Relaxed structures: P-3m1 NiTe2(0001) on P42/mnm SnO2(100)

5 cells of NiTe2(0001) on 4 of SnO2(100), with [1-100] along [001]; the film is strained by −1.2% and −3.9% in the plane and +4.2% along its normal. The learned potential PET-MAD placed the film on the substrate, for up to three pairs of terminations. DFT then relaxed up to 6 Å on each side of the interface, with the rest of the substrate held and the rest of the film rigid, and the same atoms of each slab alone.

The interface (15 Ni, 64 O, 32 Sn and 30 Te atoms), relaxed in r2SCAN+rVV10:
141
Lattice="-6.4097 0 0 -3.2048 -9.5039 0 0 0 50.4" pbc="T T F"
O -6.411 -7.779 7.651
O -3.206 -7.779 7.651
O -6.411 -3.027 7.651
O -3.206 -3.027 7.651
Sn -8.013 -7.183 8.686
Sn -4.808 -7.183 8.686
Sn -4.808 -2.431 8.686
Sn -1.603 -2.431 8.686
O -6.41 -6.079 9.545
O -3.205 -6.079 9.545
O -6.41 -1.327 9.545
O -3.205 -1.327 9.545
O -8.013 -8.531 10.203
O -4.809 -8.531 10.203
O -4.809 -3.779 10.203
O -1.604 -3.779 10.203
Sn -6.411 -9.499 11.087
Sn -3.206 -9.499 11.087
Sn -6.411 -4.747 11.087
Sn -3.206 -4.747 11.087
O -8.013 -5.681 11.995
O -4.809 -5.681 11.995
O -4.809 -0.93 11.995
O -1.604 -0.93 11.995
O -6.41 -8.053 12.547
O -3.205 -8.053 12.547
O -6.41 -3.301 12.547
O -3.205 -3.301 12.547
Sn -8.012 -7.128 13.459
Sn -4.807 -7.128 13.459
Sn -4.807 -2.376 13.459
Sn -1.602 -2.376 13.459
O -6.41 -6.204 14.383
O -3.205 -6.204 14.383
O -6.41 -1.452 14.383
O -3.205 -1.452 14.383
O -8.012 -8.58 14.912
O -4.807 -8.58 14.912
O -4.807 -3.828 14.912
O -1.602 -3.828 14.912
Sn -6.41 -4.752 15.835
Sn -3.205 -4.752 15.835
Sn -3.205 0 15.835
Sn 0 0 15.835
O -8.012 -5.676 16.759
O -4.807 -5.676 16.759
O -4.807 -0.923 16.759
O -1.602 -0.923 16.759
O -6.41 -8.052 17.288
O -3.205 -8.052 17.288
O -6.41 -3.3 17.288
O -3.205 -3.3 17.288
Sn -8.012 -7.128 18.211
Sn -4.807 -7.128 18.211
Sn -4.807 -2.376 18.211
Sn -1.602 -2.376 18.211
O -6.41 -6.204 19.135
O -3.205 -6.204 19.135
O -6.41 -1.452 19.135
O -3.205 -1.452 19.135
O -8.012 -8.58 19.664
O -4.807 -8.58 19.664
O -4.807 -3.828 19.664
O -1.602 -3.828 19.664
Sn -6.41 -4.752 20.587
Sn -3.205 -4.752 20.587
Sn -3.205 0 20.587
Sn 0 0 20.587
O -8.012 -5.678 21.51
O -4.808 -5.678 21.508
O -4.808 -0.927 21.508
O -1.602 -0.925 21.51
O -6.411 -8.071 22.069
O -3.204 -8.067 22.066
O -6.412 -3.317 22.068
O -3.204 -3.317 22.067
Sn -8.012 -7.122 22.964
Sn -4.808 -7.125 22.96
Sn -4.81 -2.372 22.96
Sn -1.601 -2.37 22.963
O -3.207 -1.403 23.849
O -6.408 -6.153 23.859
O -3.208 -6.157 23.858
O -6.409 -1.403 23.869
O -8.015 -8.447 24.528
O -4.806 -8.444 24.527
O -4.807 -3.697 24.522
O -1.606 -3.69 24.531
Sn -3.208 -0.045 25.336
Sn -6.412 -4.795 25.36
Sn -3.208 -4.805 25.353
Sn -6.411 -0.05 25.379
O -8.013 -5.463 26.385
O -4.812 -5.411 26.425
O -4.791 -0.687 26.412
O -1.623 -0.687 26.398
Te -3.118 -8.643 28.886
Te -6.321 -6.8 28.894
Te -6.325 -2.982 28.854
Te -3.118 -4.849 28.973
Te -3.127 -1.094 28.966
Ni -0.941 -1.068 30.244
Ni -7.374 -8.673 30.276
Ni -4.167 -6.77 30.273
Ni -7.346 -4.872 30.261
Ni -4.189 -2.972 30.303
Te -5.204 -8.683 31.576
Te -8.404 -6.768 31.597
Te -5.205 -4.885 31.634
Te -1.996 -2.968 31.564
Te -5.209 -1.065 31.632
Te -2.924 -8.566 34.371
Te -6.129 -6.665 34.371
Te -2.924 -4.765 34.371
Te -6.129 -2.864 34.371
Te -2.924 -0.963 34.371
Ni -7.182 -8.565 35.732
Ni -3.977 -6.664 35.732
Ni -7.182 -4.763 35.732
Ni -3.977 -2.862 35.732
Ni -0.772 -0.962 35.732
Te -5.03 -8.565 37.092
Te -8.235 -6.664 37.092
Te -5.03 -4.763 37.092
Te -1.826 -2.862 37.092
Te -5.03 -0.962 37.092
Te -9.257 -8.569 39.902
Te -6.052 -6.669 39.902
Te -2.847 -4.768 39.902
Te -6.052 -2.867 39.902
Te -2.847 -0.966 39.902
Ni -7.097 -8.57 41.243
Ni -3.893 -6.669 41.243
Ni -7.097 -4.768 41.243
Ni -3.893 -2.867 41.243
Ni -0.688 -0.967 41.243
Te -4.942 -8.568 42.632
Te -8.147 -6.667 42.632
Te -4.942 -4.767 42.632
Te -1.737 -2.866 42.632
Te -4.942 -0.965 42.632

The strained slab of P-3m1 NiTe2(0001) alone (15 Ni and 30 Te atoms), relaxed in r2SCAN+rVV10:
45
Lattice="-6.4097 0 0 -3.2048 -9.5039 0 0 0 26.88" pbc="T T F"
Te -3.141 -8.691 6.602
Te -6.345 -6.791 6.602
Te -3.141 -4.89 6.602
Te -6.345 -2.989 6.602
Te -3.14 -1.088 6.602
Ni -7.385 -8.687 7.975
Ni -4.18 -6.787 7.975
Ni -7.385 -4.886 7.975
Ni -4.18 -2.985 7.974
Ni -0.975 -1.084 7.974
Te -5.221 -8.688 9.309
Te -8.426 -6.787 9.309
Te -5.221 -4.886 9.309
Te -2.016 -2.986 9.309
Te -5.221 -1.085 9.309
Te -3.016 -8.661 12.081
Te -6.221 -6.761 12.081
Te -3.016 -4.86 12.081
Te -6.221 -2.959 12.081
Te -3.016 -1.058 12.081
Ni -7.274 -8.66 13.442
Ni -4.069 -6.759 13.442
Ni -7.274 -4.858 13.442
Ni -4.069 -2.958 13.442
Ni -0.864 -1.057 13.442
Te -5.122 -8.66 14.802
Te -8.327 -6.759 14.802
Te -5.122 -4.858 14.802
Te -1.918 -2.958 14.802
Te -5.122 -1.057 14.802
Te -2.939 -8.665 17.612
Te -6.144 -6.764 17.612
Te -2.939 -4.863 17.612
Te -6.144 -2.962 17.612
Te -2.939 -1.062 17.612
Ni -7.189 -8.665 18.953
Ni -3.984 -6.764 18.953
Ni -7.189 -4.863 18.953
Ni -3.984 -2.962 18.953
Ni -0.78 -1.062 18.953
Te -5.034 -8.663 20.341
Te -8.239 -6.763 20.341
Te -5.034 -4.862 20.341
Te -1.829 -2.961 20.341
Te -5.034 -1.06 20.341
